Relaxed structures from a DFT study of Ti on Si's site in Si3N4 (P63/m)

They can include metastable forms and reference structures, such as a clean host or a free molecule. Learned potentials proposed many of the starting structures, and made any amorphous part.

A periodic cell (N96Si71Ti), relaxed in HSE06:
168
Lattice="0 -13.1593 0 11.3963 -6.5797 0 -3.7988 6.5797 11.6104" pbc="T T T"
N 8.616 -15.323 0.73
Si 5.386 -14.678 0.726
Si 10.024 -14.315 0.734
N 5.205 -12.956 0.724
N 1.369 -11.193 0.723
N 8.973 -11.186 0.739
Si -0.215 -10.494 0.726
Si 7.387 -10.484 0.731
N -0.001 -8.781 0.724
N 4.817 -8.753 0.713
N 7.596 -8.767 0.715
Si 1.587 -8.102 0.719
Si 9.191 -8.095 0.723
Si 6.216 -7.722 0.664
N 1.41 -6.378 0.722
N 9.003 -6.372 0.723
N 5.168 -4.554 0.696
Si 3.575 -3.89 0.715
N 1.027 -2.18 0.718
N 3.792 -2.18 0.726
Si 2.416 -1.145 0.721
N 6.204 -6.698 2.026
Si 6.009 -5 2.14
N 10.376 -17.577 2.179
Si 7.816 -15.808 2.183
N 6.224 -15.123 2.179
N 2.383 -13.365 2.175
N 10.013 -13.371 2.18
Si 5.177 -12.01 2.175
Si 9.82 -11.653 2.179
Si 2.205 -11.643 2.172
N 3.796 -10.976 2.161
N 6.585 -10.999 2.179
Si 3.996 -9.262 2.161
N 2.417 -8.554 2.168
N 10.052 -8.533 2.166
Si 1.387 -5.433 2.176
Si 8.963 -5.424 2.173
N 0.009 -4.392 2.175
N 2.787 -4.409 2.173
N 7.606 -4.357 2.18
Si 0.227 -2.679 2.169
N 8.619 -15.308 3.633
Si 5.387 -14.676 3.63
Si 10.032 -14.309 3.635
N 5.201 -12.954 3.629
N 8.985 -11.253 3.633
N 1.374 -11.189 3.623
Si -0.211 -10.492 3.626
Si 7.412 -10.54 3.631
N 7.696 -8.857 3.627
N 0.004 -8.78 3.631
N 4.759 -8.787 3.629
Si 1.594 -8.107 3.629
Si 9.23 -8.11 3.626
Ti 6.26 -7.662 3.628
N 1.419 -6.381 3.628
N 8.951 -6.387 3.627
N 5.18 -4.616 3.629
Si 3.591 -3.912 3.628
N 1.029 -2.185 3.624
N 3.801 -2.197 3.626
Si 2.422 -1.157 3.622
Si 5.177 -12.01 5.083
Si 2.205 -11.643 5.074
N 3.796 -10.976 5.094
N 6.585 -11 5.082
Si 3.996 -9.262 5.096
N 2.417 -8.554 5.089
N -1.384 -6.792 5.092
Si 1.387 -5.433 5.081
Si 8.963 -5.423 5.082
Si -1.577 -5.074 5.087
Si 6.009 -5 5.119
N 0.009 -4.392 5.08
N 2.787 -4.41 5.083
N 7.606 -4.357 5.081
Si 0.226 -2.68 5.079
Si 7.816 -2.648 5.082
N -1.345 -1.953 5.086
N 6.224 -1.964 5.081
N 2.383 -0.205 5.067
N -1.021 2.163 5.073
N 6.204 -6.698 5.23
N 8.617 -15.321 6.536
N 5.205 -12.956 6.534
N 1.369 -11.19 6.522
N 8.973 -11.189 6.528
Si -0.216 -10.492 6.527
Si 7.387 -10.485 6.531
N -0.001 -8.78 6.539
N 4.817 -8.753 6.544
N 7.596 -8.768 6.54
Si 1.587 -8.102 6.539
Si 9.19 -8.095 6.529
Si -1.372 -7.734 6.541
N 1.41 -6.378 6.535
N 9.003 -6.372 6.531
Si 3.575 -3.89 6.541
N 1.027 -2.182 6.529
N 3.792 -2.18 6.526
Si 5.386 -1.518 6.534
Si 2.415 -1.146 6.518
Si 6.217 -7.722 6.592
N 5.169 -4.554 6.562
Si 5.176 -12.005 7.982
N 3.797 -10.965 7.987
N 6.578 -10.985 7.982
Si 4.009 -9.252 7.994
N 2.425 -8.549 7.989
N -1.405 -6.78 7.986
N 6.178 -6.774 8.033
Si 1.376 -5.427 7.985
Si -1.593 -5.058 7.983
Si 6.001 -5.049 8.002
N -0.003 -4.388 7.979
N 2.774 -4.403 7.989
N 7.595 -4.383 7.985
Si 0.21 -2.675 7.976
Si 7.808 -2.669 7.983
N -1.373 -1.967 7.979
N 6.225 -1.964 7.984
N 2.383 -0.197 7.961
Si -2.425 1.154 7.983
Si 2.205 1.526 7.973
N -1.025 2.175 7.978
Si 7.382 -10.485 9.434
N -0.003 -8.768 9.436
N 4.817 -8.755 9.447
N 7.594 -8.77 9.44
Si 1.589 -8.098 9.438
Si -1.381 -7.728 9.435
N 1.407 -6.374 9.436
N -2.43 -4.606 9.432
Si 3.582 -3.902 9.44
N 1.017 -2.176 9.422
N 3.794 -2.188 9.425
Si -2.211 -1.519 9.43
Si 5.387 -1.517 9.433
Si 2.414 -1.15 9.402
N -2.392 0.204 9.432
N 5.204 0.206 9.433
N 1.368 1.981 9.418
Si -0.218 2.678 9.427
N -2.78 4.409 9.432
Si 6.214 -7.731 9.464
N 5.167 -4.6 9.451
N 2.377 -0.195 10.834
Si 5.173 -12.005 10.883
N 3.795 -10.965 10.888
N 6.575 -10.987 10.884
Si 4.007 -9.251 10.894
N 2.426 -8.544 10.888
N -1.414 -6.778 10.883
N 6.192 -6.779 10.905
Si 1.377 -5.425 10.886
Si -1.593 -5.055 10.881
Si 6.005 -5.056 10.896
N -0.002 -4.386 10.878
N 2.778 -4.404 10.891
N 7.596 -4.386 10.886
Si 0.211 -2.672 10.874
Si 7.809 -2.672 10.881
N -1.375 -1.971 10.879
N 6.226 -1.965 10.883
Si -2.423 1.153 10.883
Si 2.201 1.53 10.867
N -1.026 2.178 10.878

A periodic cell (N96Si71Ti, charge -1, net moment 1 μB), relaxed in HSE06:
168
Lattice="0 -13.1593 0 11.3963 -6.5797 0 -3.7988 6.5797 11.6104" pbc="T T T"
N 8.619 -15.332 0.696
Si 5.382 -14.677 0.714
Si 10.019 -14.309 0.711
N 5.214 -12.953 0.721
N 1.374 -11.182 0.734
N 8.97 -11.192 0.719
Si -0.214 -10.489 0.728
Si 7.387 -10.487 0.724
N -0.002 -8.774 0.726
N 7.593 -8.772 0.741
N 4.817 -8.741 0.731
Si 1.588 -8.102 0.732
Si 9.185 -8.101 0.733
Si 6.221 -7.727 0.732
N 1.413 -6.378 0.731
N 8.997 -6.376 0.735
N 5.167 -4.608 0.729
Si 3.583 -3.904 0.728
N 3.793 -2.191 0.721
Si 2.418 -1.141 0.741
N 1.013 -2.152 0.806
Si 7.803 -15.825 2.135
N 10.377 -17.57 2.178
N 6.214 -15.132 2.159
N 2.4 -13.352 2.196
N 9.999 -13.356 2.155
Si 5.178 -12.007 2.171
Si 2.211 -11.634 2.184
Si 9.808 -11.635 2.17
N 3.802 -10.961 2.171
N 6.579 -10.987 2.175
Si 4.011 -9.249 2.176
N 2.425 -8.55 2.182
N 10.012 -8.554 2.192
N 6.19 -6.779 2.182
Si 1.379 -5.425 2.179
Si 8.972 -5.427 2.183
Si 6.006 -5.054 2.179
N 0.001 -4.382 2.198
N 2.78 -4.406 2.18
N 7.596 -4.382 2.165
Si 0.205 -2.664 2.223
N 8.612 -15.312 3.55
Si 5.386 -14.681 3.619
Si 10.019 -14.302 3.61
N 5.201 -12.955 3.618
N 1.371 -11.184 3.632
N 8.97 -11.185 3.621
Si -0.215 -10.485 3.629
Si 7.384 -10.488 3.627
N -0.001 -8.771 3.624
N 4.82 -8.754 3.623
N 7.591 -8.774 3.635
Si 1.589 -8.097 3.631
Si 9.181 -8.102 3.637
Si 6.218 -7.73 3.631
N 1.417 -6.374 3.628
N 9.005 -6.378 3.632
N 5.17 -4.613 3.631
Si 3.587 -3.906 3.63
N 3.793 -2.192 3.618
Si 2.422 -1.146 3.64
N 1.017 -2.158 3.66
N -1.331 -6.744 5.039
Si 7.817 -2.659 5.002
Si 5.168 -12.009 5.071
Si 2.196 -11.64 5.086
N 3.787 -10.97 5.064
N 6.576 -10.994 5.074
Si 4.01 -9.263 5.067
N 2.438 -8.542 5.074
N 6.191 -6.789 5.085
Si 1.38 -5.424 5.079
Si 8.982 -5.428 5.086
Si 6.013 -5.059 5.085
Si -1.575 -5.044 5.068
N 0.013 -4.371 5.089
N 2.78 -4.405 5.078
N 7.602 -4.386 5.055
Si 0.215 -2.664 5.1
N -1.38 -1.995 5.08
N 6.216 -1.973 5.06
N 2.385 -0.2 5.09
N -1.009 2.166 5.077
N 8.731 -15.3 6.293
N 5.183 -12.948 6.513
N 1.358 -11.194 6.539
N 8.973 -11.202 6.526
Si -0.224 -10.465 6.531
Si 7.385 -10.506 6.53
N 0.04 -8.762 6.531
N 4.823 -8.791 6.513
N 7.595 -8.79 6.531
Si 1.617 -8.092 6.531
Si 9.189 -8.125 6.532
Si 6.209 -7.758 6.526
Si -1.339 -7.718 6.486
N 1.423 -6.37 6.531
N 9.059 -6.408 6.518
N 5.161 -4.631 6.53
Si 3.592 -3.905 6.529
N 1.011 -2.162 6.549
N 3.789 -2.195 6.509
Si 5.391 -1.517 6.537
Si 2.423 -1.154 6.538
Si 5.171 -12.026 7.982
N 3.793 -10.977 7.979
N 6.58 -11.008 7.982
Si 4.022 -9.269 7.973
N 2.458 -8.535 7.977
N -1.408 -6.799 7.982
N 6.115 -6.846 7.977
Si 1.387 -5.422 7.981
Si -1.59 -5.078 7.983
Si 5.994 -5.112 7.981
N 7.582 -4.586 7.986
N 0 -4.393 7.986
N 2.779 -4.395 7.982
Si 0.21 -2.679 7.993
Ti 7.985 -2.695 7.983
N -1.382 -1.998 7.989
N 6.165 -1.905 7.982
N 2.392 -0.206 7.989
Si -2.412 1.092 7.986
Si 2.201 1.516 7.985
N -1.066 2.22 7.984
Si 7.385 -10.506 9.436
N 0.039 -8.762 9.428
N 4.823 -8.791 9.431
N 7.596 -8.79 9.438
Si 1.615 -8.092 9.424
Si 6.21 -7.758 9.429
N 1.423 -6.37 9.43
N -2.422 -4.621 9.44
N 5.161 -4.631 9.432
Si 3.592 -3.905 9.435
N 1.012 -2.162 9.438
Si -2.206 -1.546 9.446
Si 5.391 -1.516 9.427
Si 2.423 -1.154 9.441
N 1.357 1.964 9.431
Si -0.224 2.694 9.437
Si -1.34 -7.718 9.477
N 3.79 -2.195 9.459
N -2.336 0.172 9.455
N 5.183 0.212 9.45
N -2.666 4.438 9.673
Si 5.166 -12.008 10.893
N 3.785 -10.97 10.891
N 6.576 -10.995 10.891
Si 4.007 -9.263 10.873
N 2.434 -8.543 10.879
N 6.196 -6.789 10.868
N -1.333 -6.743 10.923
Si 1.381 -5.424 10.883
Si 6.014 -5.059 10.876
Si -1.574 -5.043 10.897
N 0.014 -4.371 10.885
N 2.78 -4.404 10.887
N 7.603 -4.387 10.915
Si 0.218 -2.664 10.891
N -1.376 -1.993 10.9
N 6.216 -1.974 10.903
N 2.383 -0.202 10.891
Si -2.414 1.15 10.886
Si 2.194 1.519 10.885
N -1.01 2.166 10.891
Si -3.579 3.92 10.964

A periodic cell (N96Si71Ti, charge -2, net moment 2 μB), relaxed in HSE06:
168
Lattice="0 -13.1593 0 11.3963 -6.5797 0 -3.7988 6.5797 11.6104" pbc="T T T"
N 8.62 -15.328 0.718
Si 5.39 -14.676 0.729
Si 10.022 -14.306 0.722
N 5.204 -12.954 0.722
N 1.367 -11.195 0.726
N 8.97 -11.19 0.726
Si -0.215 -10.482 0.719
Si 7.388 -10.485 0.727
N 0.001 -8.768 0.74
N 4.828 -8.76 0.749
N 7.602 -8.77 0.702
Si 9.192 -8.084 0.677
Si 6.22 -7.733 0.735
N 1.39 -6.364 0.749
N 8.988 -6.362 0.706
N 5.17 -4.612 0.726
Si 3.585 -3.91 0.731
N 1.034 -2.177 0.711
N 3.804 -2.194 0.734
Si 2.424 -1.153 0.721
Si 1.592 -8.087 0.771
N 10.042 -8.522 2.082
N 10.369 -17.559 2.165
Si 7.815 -15.83 2.169
N 6.238 -15.116 2.171
N 2.401 -13.361 2.17
N 9.986 -13.357 2.174
Si 5.174 -12.003 2.172
Si 2.204 -11.64 2.176
Si 9.808 -11.631 2.178
N 3.794 -10.964 2.179
N 6.58 -10.991 2.175
Si 4.012 -9.25 2.192
N 2.423 -8.553 2.211
N 6.183 -6.786 2.185
Si 1.374 -5.417 2.193
Si 8.966 -5.423 2.17
Si 6.006 -5.062 2.179
N -0.002 -4.378 2.185
N 2.79 -4.419 2.181
N 7.591 -4.377 2.153
Si 0.219 -2.66 2.176
N 8.612 -15.325 3.621
Si 5.405 -14.68 3.624
Si 10.004 -14.297 3.631
N 5.177 -12.966 3.61
N 1.358 -11.196 3.623
N 8.971 -11.203 3.624
Si -0.23 -10.486 3.626
Si 7.393 -10.489 3.635
N -0.022 -8.767 3.624
N 4.814 -8.762 3.648
N 7.608 -8.775 3.602
Si 1.567 -8.106 3.64
Si 9.221 -8.085 3.553
Si 6.227 -7.739 3.646
N 1.415 -6.383 3.635
N 8.973 -6.363 3.601
N 5.176 -4.598 3.622
Si 3.59 -3.906 3.631
N 1.127 -2.246 3.586
N 3.829 -2.197 3.63
Si 2.448 -1.164 3.617
N -1.224 -2.013 4.778
Si 0.243 -2.694 5.049
Si 5.152 -12.025 5.065
Si 2.189 -11.652 5.078
N 6.583 -11.078 5.052
N 3.78 -10.973 5.076
Si 3.969 -9.253 5.083
N 2.375 -8.587 5.078
N -1.426 -6.767 5.085
N 6.136 -6.775 5.078
Si 8.971 -5.467 5.108
Si 1.401 -5.448 5.092
Si 6.011 -5.056 5.077
Si -1.571 -5.022 5.081
N 0.038 -4.422 5.09
N 2.803 -4.428 5.084
N 7.592 -4.384 5.05
Si 7.814 -2.686 5.073
N 6.241 -1.952 5.074
N 2.393 -0.213 5.073
N -1.032 2.182 5.066
N 8.616 -15.339 6.524
N 5.17 -12.964 6.524
N 1.351 -11.206 6.531
N 8.989 -11.095 6.531
Si -0.243 -10.503 6.532
Si 7.316 -10.524 6.527
N 7.298 -8.881 6.526
N -0.022 -8.78 6.536
N 4.663 -8.681 6.537
Ti 9.211 -8.45 6.532
Si 1.572 -8.127 6.542
Si -1.39 -7.726 6.529
Si 6.124 -7.733 6.533
N 1.443 -6.405 6.538
N 8.993 -6.34 6.532
N 5.185 -4.593 6.532
Si 3.597 -3.911 6.533
N 1.05 -2.202 6.533
N 3.808 -2.198 6.527
Si 5.393 -1.521 6.52
Si 2.418 -1.165 6.531
Si 5.151 -12.023 7.983
N 6.583 -11.076 8.003
N 3.78 -10.972 7.981
Si 3.969 -9.252 7.989
N 2.375 -8.586 8.009
N -1.424 -6.768 7.973
N 6.137 -6.775 7.988
Si 1.402 -5.45 7.983
Si 6.011 -5.056 7.987
Si -1.57 -5.024 7.981
N 0.039 -4.423 7.983
N 2.803 -4.429 7.983
N 7.592 -4.383 8.008
Si 0.244 -2.695 8.017
Si 7.814 -2.686 7.976
N 6.242 -1.951 7.964
N 2.391 -0.213 7.99
Si -2.426 1.113 7.956
Si 2.189 1.507 7.983
N -1.032 2.181 7.997
N -1.222 -2.011 8.284
Si 7.394 -10.488 9.421
N 4.811 -8.756 9.426
Si -1.391 -7.719 9.426
Si 6.229 -7.736 9.42
N 1.419 -6.386 9.443
N -2.425 -4.624 9.438
N 5.175 -4.598 9.441
Si 3.589 -3.905 9.436
N 3.828 -2.196 9.421
Si 5.404 -1.517 9.41
Si 2.446 -1.165 9.446
N 5.172 0.197 9.435
N 1.359 1.965 9.439
Si -0.23 2.671 9.437
N -2.781 4.412 9.426
N -0.02 -8.769 9.452
N 7.609 -8.774 9.454
Si 1.568 -8.109 9.451
N 1.127 -2.25 9.482
Si -2.174 -1.505 9.508
N -2.424 0.217 9.463
Si 5.171 -11.998 10.873
N 3.792 -10.959 10.874
N 6.578 -10.984 10.878
Si 4.012 -9.248 10.879
N 2.422 -8.554 10.892
N -1.403 -6.78 10.883
N 6.183 -6.784 10.881
Si 1.379 -5.422 10.882
Si -1.589 -5.055 10.884
Si 6.006 -5.058 10.885
N 0 -4.385 10.893
N 2.791 -4.42 10.888
N 7.59 -4.376 10.904
Si 0.22 -2.664 10.893
Si 7.814 -2.668 10.879
N 6.24 -1.951 10.851
N 2.395 -0.202 10.893
Si -2.432 1.157 10.895
Si 2.205 1.519 10.884
N -1.025 2.175 10.897
N -1.354 -1.946 10.979

A periodic cell (N96Si71Ti), relaxed in DD-r2SCAN (24.8% exact exchange):
168
Lattice="0 -13.1054 0 11.3496 -6.5527 0 -3.7832 6.5527 11.5686" pbc="T T T"
N 8.579 -15.263 0.728
Si 5.363 -14.616 0.724
Si 9.981 -14.26 0.732
N 5.183 -12.901 0.722
N 1.366 -11.15 0.721
N 8.939 -11.143 0.737
Si -0.212 -10.453 0.723
Si 7.359 -10.444 0.729
N -0.001 -8.746 0.722
N 4.795 -8.72 0.711
N 7.565 -8.733 0.714
Si 1.579 -8.068 0.717
Si 9.152 -8.06 0.721
Si 6.189 -7.694 0.662
N 1.404 -6.351 0.72
N 8.966 -6.345 0.721
N 5.15 -4.538 0.694
Si 3.563 -3.876 0.713
N 1.021 -2.173 0.716
N 3.777 -2.172 0.724
Si 2.404 -1.144 0.719
N 6.179 -6.673 2.017
Si 5.985 -4.983 2.132
N 10.336 -17.506 2.172
Si 7.781 -15.744 2.176
N 6.196 -15.061 2.172
N 2.374 -13.314 2.168
N 9.972 -13.32 2.172
Si 5.157 -11.96 2.168
Si 2.197 -11.599 2.165
Si 9.781 -11.61 2.171
N 6.56 -10.955 2.172
N 3.78 -10.933 2.153
Si 3.977 -9.225 2.154
N 2.405 -8.52 2.161
N 10.009 -8.498 2.159
Si 1.384 -5.411 2.168
Si 8.928 -5.4 2.166
N 0.009 -4.375 2.168
N 2.778 -4.391 2.165
N 7.575 -4.34 2.172
Si 0.223 -2.669 2.162
N 8.582 -15.248 3.62
Si 5.364 -14.614 3.617
Si 9.989 -14.254 3.623
N 5.179 -12.9 3.617
N 8.95 -11.209 3.62
N 1.371 -11.146 3.611
Si -0.208 -10.451 3.614
Si 7.384 -10.5 3.618
N 4.737 -8.755 3.616
N 7.666 -8.824 3.615
N 0.004 -8.745 3.618
Si 1.587 -8.073 3.616
Si 9.192 -8.076 3.614
Ti 6.234 -7.634 3.616
N 1.414 -6.354 3.616
N 8.912 -6.36 3.615
N 5.162 -4.6 3.616
Si 3.579 -3.898 3.615
N 1.023 -2.179 3.612
N 3.786 -2.189 3.614
Si 2.41 -1.156 3.609
N 2.373 -0.209 5.05
Si 5.157 -11.96 5.066
Si 2.197 -11.599 5.056
N 6.56 -10.955 5.064
N 3.78 -10.933 5.076
Si 3.977 -9.225 5.079
N 2.405 -8.519 5.072
N -1.378 -6.768 5.074
Si 1.384 -5.411 5.064
Si 8.928 -5.4 5.064
Si -1.569 -5.058 5.069
Si 5.986 -4.983 5.101
N 0.009 -4.375 5.062
N 2.778 -4.392 5.065
N 7.575 -4.34 5.064
Si 0.223 -2.67 5.061
Si 7.782 -2.638 5.064
N 6.196 -1.955 5.063
N -1.341 -1.945 5.069
N -1.014 2.153 5.055
N 6.18 -6.673 5.214
N 8.579 -15.261 6.513
N 5.183 -12.901 6.511
N 1.365 -11.147 6.499
N 8.938 -11.146 6.505
Si -0.212 -10.451 6.504
Si 7.359 -10.445 6.508
N -0.001 -8.745 6.516
N 4.796 -8.72 6.521
N 7.565 -8.734 6.516
Si 1.58 -8.068 6.516
Si 9.152 -8.061 6.506
Si -1.368 -7.706 6.518
N 1.404 -6.351 6.512
N 8.966 -6.345 6.508
N 5.15 -4.537 6.54
Si 3.564 -3.876 6.518
N 1.021 -2.175 6.506
N 3.777 -2.173 6.503
Si 5.363 -1.511 6.511
Si 2.403 -1.145 6.495
Si 6.189 -7.694 6.569
Si 0.206 -2.665 7.947
N 2.373 -0.2 7.933
Si 2.197 1.515 7.944
N -1.018 2.166 7.95
Si 5.156 -11.955 7.954
N 3.781 -10.922 7.958
N 6.553 -10.94 7.953
Si 3.99 -9.215 7.966
N 2.413 -8.515 7.961
N -1.399 -6.756 7.958
N 6.152 -6.75 8.005
Si 1.372 -5.404 7.957
Si -1.585 -5.041 7.954
Si 5.977 -5.032 7.974
N -0.003 -4.371 7.951
N 2.764 -4.385 7.96
N 7.564 -4.367 7.957
Si 7.773 -2.659 7.955
N -1.369 -1.96 7.951
N 6.197 -1.956 7.955
Si -2.413 1.15 7.955
Si 7.354 -10.444 9.4
N -0.003 -8.734 9.403
N 4.795 -8.722 9.413
N 7.563 -8.736 9.406
Si 1.581 -8.063 9.404
Si -1.377 -7.7 9.402
Si 6.187 -7.703 9.43
N 1.401 -6.347 9.402
N -2.418 -4.59 9.398
N 5.148 -4.584 9.418
Si 3.57 -3.888 9.406
N 1.011 -2.17 9.389
N 3.779 -2.181 9.391
Si -2.203 -1.512 9.397
Si 5.364 -1.51 9.399
Si 2.402 -1.149 9.369
N -2.383 0.204 9.399
N 5.182 0.206 9.399
N 1.364 1.97 9.384
Si -0.214 2.665 9.394
N -2.771 4.388 9.399
Si 5.153 -11.955 10.844
N 3.779 -10.921 10.849
N 6.55 -10.942 10.845
N 2.414 -8.51 10.849
N -1.407 -6.754 10.844
Si 1.373 -5.402 10.847
Si -1.586 -5.039 10.843
N -0.002 -4.369 10.839
N 7.565 -4.369 10.847
Si 0.207 -2.662 10.835
Si 7.775 -2.662 10.843
N -1.371 -1.963 10.84
N 6.198 -1.958 10.844
N 2.367 -0.198 10.795
Si -2.411 1.148 10.844
Si 2.193 1.52 10.828
N -1.019 2.169 10.839
Si 3.988 -9.214 10.855
N 6.167 -6.755 10.866
Si 5.981 -5.039 10.858
N 2.769 -4.386 10.852

A periodic cell (N96Si71Ti, charge -1, net moment 1 μB), relaxed in DD-r2SCAN (24.8% exact exchange):
168
Lattice="0 -13.1054 0 11.3496 -6.5527 0 -3.7832 6.5527 11.5686" pbc="T T T"
N 8.582 -15.27 0.693
Si 5.359 -14.614 0.71
Si 9.976 -14.252 0.707
N 5.192 -12.897 0.718
N 1.371 -11.136 0.73
N 8.935 -11.147 0.716
Si -0.21 -10.446 0.725
Si 7.36 -10.443 0.72
N -0.003 -8.738 0.722
N 4.795 -8.707 0.727
N 7.561 -8.736 0.737
Si 1.581 -8.066 0.728
Si 9.146 -8.065 0.73
Si 6.194 -7.698 0.728
N 1.407 -6.349 0.728
N 8.959 -6.347 0.732
N 5.147 -4.59 0.726
Si 3.57 -3.888 0.725
N 3.777 -2.181 0.718
Si 2.407 -1.138 0.739
N 1.006 -2.143 0.803
Si 7.768 -15.76 2.127
N 9.958 -13.303 2.145
N 10.336 -17.496 2.17
N 6.186 -15.069 2.15
N 2.39 -13.3 2.188
Si 5.158 -11.955 2.162
Si 2.202 -11.588 2.176
Si 9.768 -11.59 2.161
N 3.786 -10.916 2.162
N 6.554 -10.94 2.166
Si 3.991 -9.21 2.167
N 2.413 -8.514 2.173
N 9.969 -8.517 2.184
N 6.165 -6.753 2.174
Si 1.375 -5.4 2.171
Si 8.937 -5.402 2.174
Si 5.982 -5.036 2.17
N 0.001 -4.363 2.189
N 2.77 -4.386 2.171
N 7.564 -4.364 2.157
Si 0.201 -2.653 2.214
N 8.574 -15.249 3.536
Si 5.362 -14.618 3.605
Si 9.976 -14.245 3.595
N 5.179 -12.899 3.604
N 1.368 -11.138 3.618
N 8.935 -11.14 3.607
Si -0.211 -10.441 3.615
Si 7.356 -10.445 3.613
N -0.001 -8.735 3.61
N 4.798 -8.719 3.609
N 7.56 -8.737 3.621
Si 1.581 -8.061 3.617
Si 9.142 -8.066 3.623
Si 6.191 -7.7 3.617
N 1.411 -6.345 3.614
N 8.968 -6.349 3.618
N 5.151 -4.594 3.617
Si 3.575 -3.89 3.616
N 1.01 -2.15 3.646
N 3.777 -2.183 3.605
Si 2.409 -1.143 3.626
N 3.771 -10.925 5.045
Si 3.99 -9.224 5.048
N -1.325 -6.718 5.018
Si -1.567 -5.025 5.049
N 7.571 -4.368 5.037
Si 7.783 -2.647 4.984
N 6.188 -1.964 5.041
Si 5.148 -11.957 5.052
Si 2.188 -11.594 5.067
N 6.551 -10.948 5.055
N 2.426 -8.505 5.055
N 6.166 -6.763 5.066
Si 1.377 -5.399 5.06
Si 8.947 -5.404 5.067
Si 5.989 -5.04 5.066
N 0.013 -4.353 5.07
N 2.77 -4.385 5.058
Si 0.211 -2.652 5.081
N -1.377 -1.985 5.061
N 2.375 -0.202 5.071
N -1.003 2.159 5.058
N 8.696 -15.237 6.266
N 5.161 -12.891 6.489
N 8.938 -11.157 6.502
N 1.354 -11.149 6.515
Si 7.357 -10.463 6.505
Si -0.22 -10.422 6.506
N 4.801 -8.757 6.489
N 7.564 -8.754 6.507
N 0.04 -8.726 6.506
Si 1.61 -8.056 6.507
Si 9.15 -8.09 6.508
Si -1.333 -7.686 6.459
Si 6.181 -7.728 6.501
N 9.023 -6.379 6.493
N 1.417 -6.341 6.507
N 5.142 -4.613 6.505
Si 3.579 -3.889 6.504
N 1.004 -2.154 6.525
N 3.772 -2.185 6.485
Si 5.367 -1.507 6.512
Si 2.41 -1.151 6.514
N 3.776 -10.932 7.949
Si 4.002 -9.231 7.943
N 2.446 -8.498 7.948
N 6.088 -6.821 7.948
Si 5.151 -11.974 7.952
N 6.555 -10.962 7.953
N -1.402 -6.775 7.952
Si 1.383 -5.397 7.951
Si -1.584 -5.061 7.953
Si 5.969 -5.094 7.951
N 7.55 -4.573 7.956
N 0 -4.376 7.956
N 2.769 -4.375 7.953
Si 0.205 -2.668 7.963
Ti 7.95 -2.683 7.953
N -1.379 -1.99 7.96
N 6.132 -1.893 7.952
N 2.381 -0.207 7.96
Si -2.4 1.089 7.956
Si 2.192 1.507 7.956
N -1.06 2.214 7.954
Si 7.357 -10.463 9.401
N 4.801 -8.756 9.396
N 7.565 -8.754 9.403
N 0.039 -8.726 9.394
Si 1.608 -8.056 9.39
Si -1.335 -7.686 9.445
Si 6.182 -7.728 9.394
N 1.417 -6.34 9.396
N -2.411 -4.604 9.405
N 5.141 -4.613 9.397
Si 3.58 -3.889 9.401
N 1.005 -2.155 9.403
N 3.773 -2.185 9.425
Si -2.198 -1.537 9.411
Si 5.367 -1.507 9.392
Si 2.41 -1.151 9.406
N -2.326 0.173 9.42
N 5.16 0.214 9.416
N 1.353 1.956 9.396
Si -0.221 2.683 9.402
N -2.654 4.421 9.641
Si 3.988 -9.224 10.833
N 2.422 -8.506 10.84
N 6.17 -6.763 10.828
Si 1.377 -5.399 10.843
Si 5.99 -5.041 10.835
N 0.014 -4.352 10.845
N 2.77 -4.384 10.847
Si -2.402 1.148 10.846
Si 2.186 1.51 10.845
Si 5.146 -11.957 10.853
N 3.769 -10.925 10.851
N 6.551 -10.948 10.851
N -1.327 -6.717 10.885
Si -1.567 -5.024 10.857
N 7.572 -4.369 10.874
Si 0.214 -2.652 10.851
N -1.373 -1.984 10.86
N 6.188 -1.964 10.864
N 2.372 -0.204 10.851
N -1.004 2.159 10.851
Si -3.567 3.905 10.924
